Relaxed structures from a DFT study of Se on O's site in HfO2 (P21/c)

They can include metastable forms and reference structures, such as a clean host or a free molecule. Learned potentials proposed many of the starting structures, and made any amorphous part.

A periodic cell (Hf48O95Se, charge +6), relaxed in HSE06:
144
Lattice="-4.2489 10.3633 -5.2169 4.2489 10.3633 5.2169 11.0918 -5.1816 -5.2374" pbc="T T T"
Hf 7.618 5.228 -8.872
O 6.176 6.488 -7.873
O 6.678 9.015 -7.75
O 6.661 3.875 -7.708
O 8.649 6.345 -7.327
O 8.456 0.878 -6.983
O 3.326 6.038 -6.974
O 8.405 11.246 -6.982
Hf 5.127 10.156 -6.771
Hf 5.029 4.958 -6.697
Hf 7.27 2.377 -6.263
Hf 2.237 7.581 -6.323
Hf 7.186 7.569 -6.273
O 9.099 8.612 -6.224
O 9.121 -1.776 -6.056
O 3.924 3.383 -6.053
O -1.181 8.574 -6.053
O 8.97 3.551 -6.035
O 3.935 8.665 -6.032
O 10.861 6.478 -5.451
O 0.636 6.515 -5.355
O 5.706 1.246 -5.267
O 10.839 1.277 -5.346
O 5.704 6.448 -5.296
O 5.678 11.621 -5.318
O 10.85 11.704 -5.254
O 10.977 -3.949 -5.248
O 1.027 9.406 -5.159
O 6.203 3.933 -5.112
O 6.254 9.098 -5.132
O 8.11 6.847 -4.561
O 2.742 12.061 -4.581
O 8.036 1.742 -4.418
O 2.859 7.062 -4.365
O 7.994 12.1 -4.39
Hf 9.765 -2.38 -4.131
Hf 4.617 2.819 -4.132
Hf 9.765 2.82 -4.149
Hf -0.465 8.003 -4.147
Hf 4.662 7.999 -4.129
Hf 9.806 7.999 -4.144
Hf 9.688 13.15 -4.101
Hf 4.658 13.161 -4.1
Hf 1.757 5.444 -3.753
Hf 6.889 0.189 -3.737
Hf 11.956 0.263 -3.715
Hf 6.91 5.395 -3.717
Hf 12.008 5.397 -3.717
Hf 6.866 10.565 -3.675
Hf 11.974 10.603 -3.658
Hf 6.883 15.759 -3.71
O 3.574 4.517 -3.612
Hf 1.878 10.518 -3.597
O 8.621 -0.86 -3.461
O 8.603 9.489 -3.471
O 8.578 4.287 -3.398
O -1.652 9.544 -3.433
O 3.558 9.525 -3.382
O 3.353 14.559 -3.375
O 8.602 14.709 -3.389
O 10.449 6.535 -2.779
O 0.264 11.644 -2.813
Hf -1.184 13.048 -2.751
O 5.301 16.844 -2.753
O 10.398 1.364 -2.727
O 0.192 6.54 -2.729
O 5.306 6.535 -2.7
O 5.277 11.695 -2.707
O 10.384 11.724 -2.669
O 5.793 -1.379 -2.562
O 5.269 1.34 -2.587
O 0.648 3.88 -2.558
O 5.807 3.884 -2.495
O 10.909 3.874 -2.521
O 0.683 9.019 -2.499
O 5.819 9.007 -2.491
O 10.901 9.04 -2.488
O 5.753 14.197 -2.52
O 0.535 14.211 -2.323
O 7.682 0.868 -1.896
O 7.654 6.088 -1.868
O 2.457 5.961 -1.779
O 12.728 6.03 -1.81
O 2.561 11.242 -1.761
O 7.574 11.185 -1.776
O 2.481 16.418 -1.804
Hf 4.175 -0.371 -1.703
O 2.458 0.818 -1.697
Hf 4.242 5.101 -1.668
Hf 9.392 5.036 -1.566
O 3.069 3.225 -1.494
Hf -0.916 5.027 -1.531
Hf -0.835 10.084 -1.521
Hf 4.288 10.126 -1.48
Hf 9.327 10.145 -1.523
Hf 4.256 15.366 -1.535
Hf -0.909 15.583 -1.404
Hf 1.078 2.417 -1.22
Hf 6.711 2.429 -1.245
Hf 11.492 2.41 -1.074
Hf 1.337 7.545 -1.078
Hf 6.474 7.532 -1.058
Hf 11.601 7.587 -1.109
Hf 6.43 12.73 -1.079
Hf 1.438 12.759 -1.033
Hf 1.325 17.962 -1.047
O 13.242 3.443 -0.796
O 8.21 3.546 -0.782
O 3.086 8.588 -0.825
O 8.174 8.602 -0.82
O 3.062 13.881 -0.766
Se 3.853 2.168 -0.446
O 4.924 6.255 -0.07
O 10.03 6.453 -0.144
O 4.874 11.609 -0.074
O 4.939 3.435 0.003
O 0.304 3.917 0.086
O 10.449 3.927 0.132
O 0.248 9.118 0.092
O 5.361 9.07 0.132
O 10.492 9.102 0.082
O 5.362 14.337 0.082
O 0.201 19.446 0.124
O 0.19 14.359 0.182
O 2.463 2.04 0.58
O 7.194 6.827 0.816
O 2.045 6.945 0.82
O 12.319 6.908 0.81
O 2.061 12.126 0.839
O 2.071 17.309 0.84
O 7.14 12.118 0.88
Hf 8.932 7.921 1.022
Hf 3.764 7.987 1.094
Hf 3.777 13.229 1.078
Hf 5.96 10.565 1.512
Hf 5.993 5.392 1.645
O 7.685 9.44 1.742
O 2.61 4.466 1.786
O 2.627 9.494 1.812
O 2.599 14.717 1.816
O 4.387 11.709 2.515
O 4.414 6.551 2.566
O 4.918 9.052 2.741
Hf 3.312 10.103 3.717

A periodic cell (Hf48O95Se, charge +4), relaxed in HSE06:
144
Lattice="-4.2489 10.3633 -5.2169 4.2489 10.3633 5.2169 11.0918 -5.1816 -5.2374" pbc="T T T"
Hf 7.676 5.318 -8.951
O 6.194 6.491 -7.915
O 6.658 3.859 -7.732
O 6.673 9.004 -7.743
O 8.623 6.232 -7.171
O 8.471 0.873 -7.012
O 3.348 6.05 -7.014
O 8.424 11.23 -6.99
Hf 5.118 10.144 -6.776
Hf 5.063 4.946 -6.748
Hf 7.279 2.37 -6.305
Hf 2.228 7.557 -6.342
Hf 7.189 7.558 -6.275
O 9.104 8.561 -6.245
O 3.909 3.426 -6.052
O 9.054 -1.74 -6.049
O 8.978 3.495 -6.015
O -1.197 8.622 -6.049
O 3.921 8.66 -6.028
O 10.822 -3.951 -5.351
O 10.862 6.439 -5.361
O 0.634 6.516 -5.361
O 5.718 1.243 -5.328
O 10.84 1.267 -5.346
O 5.703 6.433 -5.326
O 5.689 11.606 -5.32
O 10.86 11.678 -5.303
O 6.211 3.931 -5.146
O 6.244 9.092 -5.134
O 1.001 9.441 -5.138
O 2.679 12.086 -4.566
O 8.071 6.889 -4.504
O 8.023 1.733 -4.415
O 2.886 7 -4.395
O -2.254 12.098 -4.438
O 8.012 12.103 -4.404
Hf 9.761 -2.389 -4.156
Hf 4.639 2.803 -4.161
Hf -0.473 8.015 -4.152
Hf 9.756 2.798 -4.141
Hf 4.654 7.999 -4.146
Hf 9.798 7.982 -4.147
Hf 4.632 13.162 -4.124
Hf 9.731 13.162 -4.132
Hf 6.884 0.177 -3.747
Hf 11.957 0.249 -3.717
Hf 1.739 5.426 -3.731
Hf 6.907 5.385 -3.734
Hf 11.991 5.399 -3.712
Hf 6.868 10.579 -3.697
Hf 11.994 10.595 -3.682
Hf 6.872 15.754 -3.717
Hf 1.856 10.517 -3.566
O 3.504 4.397 -3.504
O 8.6 9.493 -3.488
O 8.615 -0.878 -3.45
O 8.591 4.307 -3.424
O -1.656 9.49 -3.384
O 3.532 9.513 -3.386
O 3.391 14.597 -3.397
O 8.591 14.69 -3.417
Hf -1.294 12.92 -2.862
O 10.413 6.533 -2.752
O 5.317 1.306 -2.69
O 10.4 1.346 -2.724
O 0.19 6.524 -2.732
O 5.32 6.536 -2.745
O 0.232 11.587 -2.67
O 5.271 11.698 -2.727
O 10.402 11.705 -2.716
O 5.298 16.848 -2.75
O 5.796 3.855 -2.577
O 5.786 -1.375 -2.543
O 0.695 3.851 -2.507
O 10.9 3.861 -2.514
O 0.692 8.998 -2.491
O 5.808 9.019 -2.506
O 10.898 9.033 -2.507
O 5.751 14.198 -2.522
O 0.54 14.175 -2.39
O 7.671 0.842 -1.879
O 2.518 0.894 -1.782
O 2.489 6.022 -1.806
O 7.612 6.043 -1.841
O 12.702 6.028 -1.818
O 7.584 11.205 -1.808
O 2.573 11.269 -1.763
O 2.476 16.407 -1.818
Hf 4.17 -0.277 -1.676
Hf 4.259 5.121 -1.672
Hf 9.37 5.011 -1.556
Hf -0.896 4.988 -1.524
Hf -0.848 10.054 -1.482
Hf 4.283 10.143 -1.483
Hf 9.328 10.146 -1.549
Hf 4.229 15.354 -1.538
Hf -0.886 15.507 -1.461
Hf 6.644 2.408 -1.288
Hf 1.207 2.358 -1.12
Hf 11.512 2.395 -1.078
Hf 1.337 7.54 -1.073
Hf 6.47 7.557 -1.08
Hf 11.574 7.575 -1.107
Hf 6.432 12.74 -1.095
Hf 1.333 17.95 -1.077
O 3.119 3.41 -0.979
Hf 1.392 12.766 -1.027
O 13.251 3.444 -0.814
O 8.23 3.461 -0.84
O 3.063 8.63 -0.822
O 8.171 8.618 -0.824
O 3.05 13.867 -0.769
O 4.88 6.418 -0.11
O 10 6.441 -0.135
O 4.876 11.631 -0.089
O 5.397 3.922 -0.04
Se 4.23 2.597 0.075
O 0.261 3.92 0.098
O 10.437 3.918 0.128
O 0.242 9.092 0.11
O 5.37 9.11 0.112
O 10.471 9.095 0.08
O 5.353 14.332 0.089
O 0.225 19.461 0.102
O 0.199 14.335 0.156
O 7.184 6.848 0.8
O 2.053 6.933 0.818
O 12.293 6.907 0.8
O 2.064 12.126 0.849
O 7.169 12.096 0.819
O 2.081 17.289 0.81
Hf 8.918 7.939 1.044
Hf 3.778 7.996 1.074
Hf 3.794 13.204 1.098
Hf 5.975 10.59 1.515
Hf 5.979 5.394 1.572
O 2.582 4.423 1.787
O 7.692 9.449 1.77
O 2.619 9.509 1.786
O 2.623 14.703 1.816
O 4.419 6.53 2.523
O 4.429 11.704 2.514
O 4.918 9.038 2.716
Hf 3.314 10.12 3.688

A periodic cell (Hf48O95Se, charge +3, net moment 1 μB), relaxed in HSE06:
144
Lattice="-4.2489 10.3633 -5.2169 4.2489 10.3633 5.2169 11.0918 -5.1816 -5.2374" pbc="T T T"
Hf 7.663 5.322 -8.953
O 6.187 6.494 -7.909
O 6.656 3.86 -7.737
O 6.664 9.014 -7.746
O 8.639 6.236 -7.177
O 8.47 0.876 -7.016
O 3.346 6.055 -7.005
O 8.424 11.22 -6.988
Hf 5.093 10.153 -6.77
Hf 5.06 4.951 -6.749
Hf 7.278 2.372 -6.308
Hf 2.217 7.567 -6.327
Hf 7.205 7.567 -6.291
O 9.123 8.552 -6.278
O 3.907 3.43 -6.052
O -1.18 8.61 -6.051
O 9.042 -1.73 -6.046
O 8.98 3.493 -6.027
O 3.919 8.657 -6.014
O 10.775 -3.955 -5.368
O 10.862 6.436 -5.351
O 5.719 1.247 -5.336
O 10.836 1.271 -5.344
O 5.711 6.439 -5.326
O 0.638 6.515 -5.349
O 5.7 11.604 -5.318
O 10.864 11.675 -5.312
O 6.215 3.938 -5.163
O 6.248 9.091 -5.135
O 1.029 9.406 -5.126
O 8.074 6.901 -4.511
O 2.733 12.079 -4.534
O 8.023 1.736 -4.419
O 2.891 6.995 -4.374
O 8.018 12.102 -4.404
O -2.411 12.177 -4.391
Hf 9.76 -2.383 -4.156
Hf 4.641 2.807 -4.162
Hf 9.801 7.981 -4.152
Hf 9.757 2.802 -4.143
Hf -0.464 8.012 -4.148
Hf 4.666 7.982 -4.136
Hf 4.634 13.163 -4.12
Hf 9.735 13.164 -4.139
Hf 6.874 0.194 -3.729
Hf 11.956 0.249 -3.716
Hf 1.763 5.414 -3.708
Hf 6.905 5.39 -3.737
Hf 11.989 5.401 -3.712
Hf 6.87 10.577 -3.699
Hf 11.993 10.599 -3.686
Hf 6.868 15.759 -3.71
Hf 1.877 10.517 -3.561
O 3.517 4.392 -3.485
O 8.605 9.495 -3.492
O 8.602 -0.874 -3.44
O 8.601 4.32 -3.435
O -1.644 9.519 -3.409
O 3.542 9.503 -3.377
O 3.417 14.612 -3.396
O 8.594 14.697 -3.42
Hf -1.269 12.921 -2.925
O 5.309 1.315 -2.708
O 10.396 1.35 -2.722
O 0.2 6.52 -2.725
O 5.319 6.513 -2.729
O 10.411 6.542 -2.75
O 5.279 11.695 -2.723
O 10.402 11.708 -2.722
O 5.297 16.857 -2.742
O 5.82 3.851 -2.622
O 0.251 11.58 -2.643
O 5.777 -1.366 -2.527
O 0.688 3.847 -2.506
O 10.902 3.862 -2.514
O 0.693 8.991 -2.488
O 5.816 9.012 -2.508
O 10.899 9.037 -2.505
O 5.761 14.201 -2.515
O 0.548 14.169 -2.404
O 7.648 0.86 -1.86
O 7.626 6.053 -1.85
O 2.439 0.829 -1.771
O 2.483 5.968 -1.751
O 12.688 6.025 -1.811
O 7.586 11.207 -1.807
O 2.579 11.259 -1.75
O 2.472 16.393 -1.809
Hf 4.168 -0.254 -1.643
Hf 9.373 5.013 -1.554
Hf 4.291 5.057 -1.604
Hf -0.898 4.994 -1.524
Hf -0.844 10.06 -1.484
Hf 4.29 10.139 -1.478
Hf 9.327 10.145 -1.545
Hf 4.219 15.361 -1.538
Hf -0.876 15.501 -1.477
Hf 6.616 2.47 -1.256
Hf 1.192 2.357 -1.125
Hf 11.511 2.392 -1.079
Hf 1.35 7.528 -1.07
Hf 6.463 7.547 -1.079
Hf 11.567 7.578 -1.099
Hf 6.429 12.744 -1.091
Hf 1.346 17.937 -1.09
O 3.179 3.266 -1.045
Hf 1.388 12.763 -1.031
O 13.253 3.436 -0.821
O 8.263 3.454 -0.842
O 3.06 8.632 -0.824
O 8.167 8.623 -0.821
O 3.054 13.856 -0.777
O 5.534 4.087 -0.114
O 9.996 6.443 -0.129
O 4.843 6.484 -0.114
O 4.874 11.637 -0.091
Se 4.222 2.267 -0.035
O 0.245 3.936 0.087
O 10.456 3.921 0.131
O 0.24 9.094 0.111
O 5.372 9.121 0.109
O 10.463 9.101 0.09
O 0.202 14.334 0.15
O 5.355 14.334 0.098
O 0.226 19.462 0.096
O 7.176 6.85 0.797
O 12.287 6.916 0.808
O 2.037 6.953 0.839
O 7.162 12.102 0.829
O 2.079 17.298 0.818
O 2.055 12.135 0.852
Hf 8.902 7.95 1.055
Hf 3.783 7.992 1.075
Hf 3.792 13.205 1.093
Hf 5.959 5.355 1.517
Hf 5.973 10.588 1.518
O 2.594 4.431 1.761
O 2.618 9.524 1.776
O 7.698 9.47 1.776
O 2.622 14.709 1.812
O 4.421 6.518 2.512
O 4.407 11.707 2.505
O 4.91 9.023 2.709
Hf 3.31 10.119 3.682

A periodic cell (Hf48O95Se, charge +4), relaxed in HSE06:
144
Lattice="-4.2489 10.3633 -5.2169 4.2489 10.3633 5.2169 11.0918 -5.1816 -5.2374" pbc="T T T"
Hf 7.699 5.304 -8.96
O 6.299 6.521 -7.906
O 6.659 3.835 -7.706
O 6.637 9.045 -7.735
O 8.497 0.918 -6.992
O 3.374 6.061 -7.025
O 8.484 11.209 -7.02
Hf 5.047 4.948 -6.752
Hf 5.048 10.176 -6.768
O 8.447 5.875 -6.611
Hf 7.235 2.352 -6.314
Hf 2.174 7.576 -6.325
Hf 7.229 7.698 -6.305
O 9.049 -1.743 -6.051
O 3.881 3.428 -6.064
O 9.034 8.597 -6.061
O 3.911 8.651 -6.053
O 8.975 3.542 -5.966
O -1.226 8.674 -6.001
O 10.869 1.232 -5.358
O 5.728 11.62 -5.353
O 10.826 -3.954 -5.331
O 5.751 1.238 -5.332
O 0.616 6.45 -5.343
O 5.69 6.467 -5.309
O 0.627 11.625 -5.342
O 10.85 11.642 -5.34
O 6.093 3.907 -5.098
O 1.109 9.12 -5.143
O 6.226 9.102 -5.13
Se 8.621 5.224 -4.942
O 2.897 6.941 -4.404
O 8.053 6.928 -4.379
O 2.947 12.122 -4.447
O 8.019 12.094 -4.443
O 8.03 1.879 -4.336
O -2.215 12.045 -4.303
Hf 9.911 2.58 -4.223
Hf -0.449 7.98 -4.161
Hf 9.743 13.146 -4.159
Hf 4.667 13.186 -4.157
Hf 9.777 -2.379 -4.149
Hf 4.566 2.752 -4.146
Hf 4.583 8.045 -4.148
Hf 9.855 8.077 -4.138
Hf -0.466 13.132 -4.124
Hf 1.8 10.601 -3.764
Hf 6.859 0.215 -3.696
Hf 12.053 0.161 -3.702
Hf 1.756 5.389 -3.719
Hf 11.99 5.428 -3.746
Hf 6.862 10.581 -3.689
Hf 12.01 10.618 -3.7
Hf 6.894 15.77 -3.688
Hf 6.411 5.399 -3.633
O 8.614 -0.813 -3.47
O 8.603 9.499 -3.452
O 3.506 9.566 -3.453
O 3.519 4.354 -3.429
O 3.485 14.67 -3.431
O 8.623 14.7 -3.433
O -1.624 9.501 -3.319
O 10.366 6.534 -2.762
O 5.295 1.348 -2.731
O 10.472 1.301 -2.736
O 10.554 3.878 -2.657
O 0.195 6.515 -2.727
O 5.143 6.596 -2.655
O 0.209 11.665 -2.748
O 5.299 11.716 -2.736
O 10.409 11.698 -2.723
O 5.318 16.901 -2.732
O 0.771 8.999 -2.56
O 5.793 -1.308 -2.527
O 0.684 3.818 -2.501
O 5.736 3.859 -2.475
O 5.794 9.04 -2.519
O 10.924 9.049 -2.515
O 0.683 14.191 -2.498
O 5.797 14.225 -2.529
O 7.586 5.931 -2.001
O 2.482 0.864 -1.8
O 7.596 0.869 -1.813
O 2.454 5.971 -1.779
O 12.651 6.008 -1.828
O 2.492 11.222 -1.821
O 7.606 11.218 -1.819
O 2.516 16.437 -1.834
Hf -0.879 4.942 -1.554
Hf -0.619 10.142 -1.601
Hf 4.21 -0.205 -1.537
Hf 9.316 10.136 -1.54
Hf 4.228 10.161 -1.528
Hf -0.867 15.341 -1.517
Hf 4.235 15.348 -1.547
Hf 4.137 4.928 -1.439
Hf 9.351 5.067 -1.422
Hf 1.29 2.339 -1.066
Hf 6.439 2.389 -1.091
Hf 11.543 2.358 -1.093
Hf 1.399 7.536 -1.117
Hf 6.424 7.562 -1.083
Hf 11.576 7.588 -1.091
Hf 6.407 12.738 -1.112
Hf 1.404 12.778 -1.1
Hf 1.331 17.917 -1.098
O 8.168 3.497 -0.891
O 8.167 8.594 -0.851
O 3.011 3.406 -0.774
O 13.234 3.453 -0.835
O 3.088 8.609 -0.841
O 3.084 13.848 -0.79
O -0.126 11.679 -0.16
O 4.866 6.415 -0.092
O 10.007 6.454 -0.101
O 4.847 11.604 -0.11
O 0.296 9.07 0.042
O 0.249 3.913 0.116
O 5.334 3.905 0.117
O 10.485 3.946 0.074
O 5.374 9.073 0.101
O 10.459 9.105 0.093
O 0.262 14.339 0.115
O 5.379 14.293 0.099
O 0.216 19.469 0.112
O 7.224 6.836 0.718
O 2.061 6.895 0.799
O 12.308 6.925 0.801
O 2.087 12.106 0.83
O 7.135 12.065 0.787
O 2.072 17.289 0.803
Hf 3.786 7.971 1.09
Hf 8.891 7.999 1.077
Hf 3.811 13.172 1.094
Hf 6.009 5.381 1.516
Hf 5.977 10.557 1.532
O 2.645 4.302 1.811
O 2.559 9.469 1.794
O 7.702 9.474 1.799
O 2.618 14.693 1.813
O 4.437 6.501 2.502
O 4.411 11.679 2.513
O 4.883 9.019 2.714
Hf 3.315 10.144 3.679

A periodic cell (Hf48O95Se, charge +2), relaxed in HSE06:
144
Lattice="-4.2489 10.3633 -5.2169 4.2489 10.3633 5.2169 11.0918 -5.1816 -5.2374" pbc="T T T"
Hf 7.732 5.4 -8.924
O 6.165 6.495 -7.934
O 6.653 3.829 -7.695
O 6.662 9 -7.725
O 8.534 6.15 -7.11
O 8.484 0.908 -7.003
O 3.343 6.045 -7.018
O 8.505 11.223 -7.029
Hf 5.046 4.953 -6.763
Hf 5.081 10.139 -6.747
Hf 7.208 2.324 -6.31
Hf 2.169 7.569 -6.314
Hf 7.306 7.581 -6.308
O 3.881 3.428 -6.056
O 9.028 -1.727 -6.039
O 8.987 3.447 -5.958
O 3.891 8.647 -6.044
O 9.024 8.65 -6.018
O -1.222 8.67 -6.01
O 10.869 1.229 -5.353
O 10.949 6.519 -5.384
O 0.631 11.624 -5.35
O 10.832 -3.927 -5.341
O 5.736 1.236 -5.326
O 0.613 6.445 -5.341
O 5.67 6.46 -5.335
O 5.735 11.632 -5.349
O 10.847 11.64 -5.334
O 6.103 3.914 -5.105
O 1.1 9.117 -5.127
O 6.199 9.127 -5.127
Se 8.758 4.845 -4.717
O -2.162 12.04 -4.454
O 2.901 6.941 -4.407
O 2.936 12.121 -4.448
O 8.034 12.103 -4.42
O 8.045 1.806 -4.346
O 7.947 7.027 -4.312
Hf 4.602 8.053 -4.153
Hf -0.453 13.148 -4.154
Hf 4.659 13.175 -4.157
Hf 9.77 -2.388 -4.138
Hf 9.933 2.575 -4.147
Hf 4.581 2.781 -4.137
Hf -0.463 7.995 -4.14
Hf 9.762 8.031 -4.141
Hf 9.765 13.171 -4.148
Hf 11.989 5.406 -3.751
Hf 12.056 0.146 -3.7
Hf 6.876 0.21 -3.683
Hf 1.749 5.407 -3.71
Hf 6.517 5.458 -3.699
Hf 1.776 10.597 -3.736
Hf 6.865 10.584 -3.7
Hf 11.992 10.595 -3.706
Hf 6.878 15.766 -3.688
O 8.61 -0.848 -3.438
O 3.491 4.347 -3.43
O -1.657 9.458 -3.352
O 3.486 9.549 -3.438
O 8.614 9.549 -3.438
O 3.483 14.678 -3.441
O 8.596 14.685 -3.427
O 10.363 6.479 -2.765
O 0.208 11.696 -2.751
O 10.476 1.249 -2.715
O 5.308 1.354 -2.73
O 0.184 6.529 -2.721
O 5.177 6.597 -2.68
O 5.296 11.717 -2.739
O 10.407 11.69 -2.718
O 5.303 16.899 -2.737
O 5.783 -1.315 -2.513
O 0.672 3.842 -2.505
O 10.736 3.799 -2.535
O 5.759 3.883 -2.505
O 0.704 9.048 -2.531
O 5.79 9.047 -2.511
O 10.897 9.014 -2.512
O 0.692 14.208 -2.5
O 5.782 14.221 -2.517
O 7.587 5.944 -1.927
O 2.501 0.877 -1.836
O 7.609 0.854 -1.8
O 2.468 6.022 -1.796
O 12.675 6.027 -1.835
O 2.506 11.248 -1.827
O 7.592 11.212 -1.799
O 2.511 16.438 -1.832
Hf -0.797 10.252 -1.595
Hf 4.211 -0.206 -1.536
Hf -0.889 4.947 -1.54
Hf 4.162 4.959 -1.482
Hf 9.371 5.033 -1.452
Hf 9.308 10.133 -1.538
Hf 4.225 10.16 -1.527
Hf -0.862 15.333 -1.502
Hf 4.226 15.348 -1.542
Hf 1.309 2.35 -1.092
Hf 6.447 2.389 -1.11
Hf 11.565 2.358 -1.084
Hf 6.438 7.55 -1.097
Hf 1.356 7.578 -1.116
Hf 11.57 7.576 -1.096
Hf 6.412 12.74 -1.107
Hf 1.383 12.777 -1.093
Hf 1.325 17.928 -1.085
O 8.188 3.466 -0.916
O 3.021 3.452 -0.801
O 13.25 3.468 -0.816
O 3.068 8.631 -0.828
O 8.17 8.594 -0.849
O 3.068 13.857 -0.785
O 4.869 6.425 -0.102
O 9.989 6.442 -0.118
O 4.852 11.61 -0.114
O 0.245 3.911 0.113
O 5.345 3.915 0.101
O 10.47 3.948 0.101
O 0.293 9.066 0.071
O 5.366 9.081 0.099
O 10.461 9.103 0.103
O 0.252 14.328 0.12
O 5.369 14.294 0.104
O 0.226 19.475 0.118
O 7.206 6.867 0.743
O 2.061 6.888 0.799
O 12.288 6.917 0.796
O 2.099 12.081 0.815
O 7.143 12.078 0.792
O 2.074 17.26 0.796
Hf 3.781 7.975 1.086
Hf 8.893 7.999 1.078
Hf 3.803 13.175 1.091
Hf 6.007 5.392 1.516
Hf 5.985 10.563 1.517
O 2.641 4.276 1.825
O 2.579 9.471 1.806
O 7.713 9.484 1.787
O 2.603 14.677 1.823
O 4.437 6.512 2.501
O 4.423 11.689 2.503
O 4.898 9.029 2.716
Hf 3.334 10.147 3.692

A periodic cell (Hf48O95Se, charge +2), relaxed in HSE06:
144
Lattice="-4.2489 10.3633 -5.2169 4.2489 10.3633 5.2169 11.0918 -5.1816 -5.2374" pbc="T T T"
Hf 7.561 5.157 -8.932
O 6.112 6.466 -7.911
O 6.627 3.812 -7.725
O 6.559 9.101 -7.699
O 8.516 6.035 -7.123
O 8.477 11.236 -7.067
O 8.469 0.856 -7.039
O 3.343 6.041 -7.021
Hf 5.04 4.968 -6.727
Hf 5.043 10.164 -6.747
Hf 7.297 2.351 -6.303
Hf 2.183 7.567 -6.319
Hf 7.208 7.652 -6.247
O 9.016 3.493 -6.078
O 9.073 -1.75 -6.03
O 3.887 3.457 -6.005
O -1.201 8.626 -6.043
O 3.902 8.639 -6.017
O 8.968 8.731 -5.976
O 10.849 1.236 -5.353
O 10.846 6.415 -5.387
O 10.839 11.586 -5.357
O 11.011 -3.98 -5.331
O 5.733 1.251 -5.343
O 5.707 6.439 -5.311
O 0.618 6.453 -5.34
O 5.716 11.608 -5.341
O 0.649 11.658 -5.342
O 6.214 3.925 -5.126
O 1.101 9.127 -5.125
O 6.198 9.092 -5.094
O 8.059 6.865 -4.484
O 8.017 12.038 -4.461
O 8.052 1.721 -4.444
O 2.914 6.904 -4.403
O 2.923 12.115 -4.426
Hf 9.76 2.817 -4.158
Hf -0.47 7.981 -4.165
Hf 9.763 7.991 -4.156
Hf 9.688 13.093 -4.166
Hf 9.765 -2.379 -4.116
Hf 4.642 2.797 -4.137
Hf 4.63 7.962 -4.114
Hf -0.113 13.232 -4.144
Hf 4.665 13.173 -4.141
Hf 6.86 0.207 -3.727
Hf 11.99 0.252 -3.726
Hf 1.752 5.399 -3.707
Hf 6.868 5.388 -3.705
Hf 11.985 5.395 -3.72
Hf 1.819 10.561 -3.714
Hf 6.853 10.562 -3.683
Hf 11.977 10.561 -3.725
Hf 6.876 15.753 -3.715
O -1.641 9.571 -3.495
O 8.562 -0.891 -3.441
O 3.451 4.282 -3.375
O 8.585 4.306 -3.433
O 3.505 9.496 -3.417
O 8.566 9.456 -3.395
O 8.593 14.649 -3.418
O 3.505 14.697 -3.433
Se -2.354 12.605 -3.134
O 5.299 1.328 -2.736
O 10.405 1.365 -2.746
O 0.191 6.508 -2.732
O 5.283 6.488 -2.707
O 10.431 6.518 -2.749
O 0.301 11.686 -2.741
O 5.301 11.69 -2.724
O 10.411 11.682 -2.742
O 5.314 16.882 -2.739
O 5.79 -1.33 -2.514
O 0.667 3.845 -2.511
O 5.781 3.84 -2.522
O 10.903 3.863 -2.535
O 0.672 9.006 -2.524
O 5.789 9.009 -2.495
O 10.908 9.026 -2.524
O 0.738 14.23 -2.508
O 5.8 14.2 -2.509
O 7.604 0.874 -1.849
O 2.479 5.997 -1.776
O 7.624 6.066 -1.831
O 12.746 6.056 -1.837
O 2.524 11.203 -1.792
O 7.62 11.243 -1.822
O 2.524 16.417 -1.802
O 2.471 0.865 -1.712
Hf 4.217 -0.205 -1.53
Hf -0.915 4.978 -1.531
Hf 4.21 4.96 -1.524
Hf 9.343 4.981 -1.547
Hf -0.8 10.092 -1.535
Hf 4.236 10.144 -1.51
Hf 9.329 10.135 -1.541
Hf 4.245 15.33 -1.538
Hf -0.897 15.35 -1.538
Hf 1.286 2.432 -1.179
Hf 6.491 2.386 -1.148
Hf 11.517 2.373 -1.127
Hf 1.343 7.538 -1.092
Hf 6.444 7.559 -1.091
Hf 11.57 7.556 -1.107
Hf 1.359 12.725 -1.081
Hf 6.433 12.731 -1.085
Hf 1.33 17.907 -1.096
O 8.195 3.45 -0.838
O 13.24 3.447 -0.837
O 3.062 8.613 -0.83
O 8.154 8.656 -0.794
O 3.064 13.816 -0.824
O 3.067 3.349 -0.702
O 10.005 6.445 -0.13
O 4.872 6.452 -0.108
O 4.873 11.619 -0.108
O 0.297 3.88 0.137
O 10.478 3.923 0.091
O 5.478 4.005 0.055
O 0.251 9.093 0.088
O 5.358 9.115 0.12
O 10.484 9.101 0.084
O 0.242 14.264 0.091
O 5.355 14.299 0.106
O 0.178 19.379 0.089
O 7.2 6.936 0.798
O 12.334 6.871 0.774
O 2.041 6.954 0.809
O 2.063 12.089 0.797
O 7.168 12.081 0.824
O 2.047 17.283 0.812
Hf 3.792 7.985 1.076
Hf 8.921 8.005 1.077
Hf 3.78 13.169 1.06
Hf 6.065 5.462 1.526
Hf 6.004 10.568 1.534
O 2.714 4.436 1.683
O 2.624 9.508 1.79
O 7.73 9.512 1.816
O 2.616 14.682 1.795
O 4.462 6.532 2.502
O 4.437 11.714 2.489
O 4.92 9.035 2.726
Hf 3.338 10.125 3.673
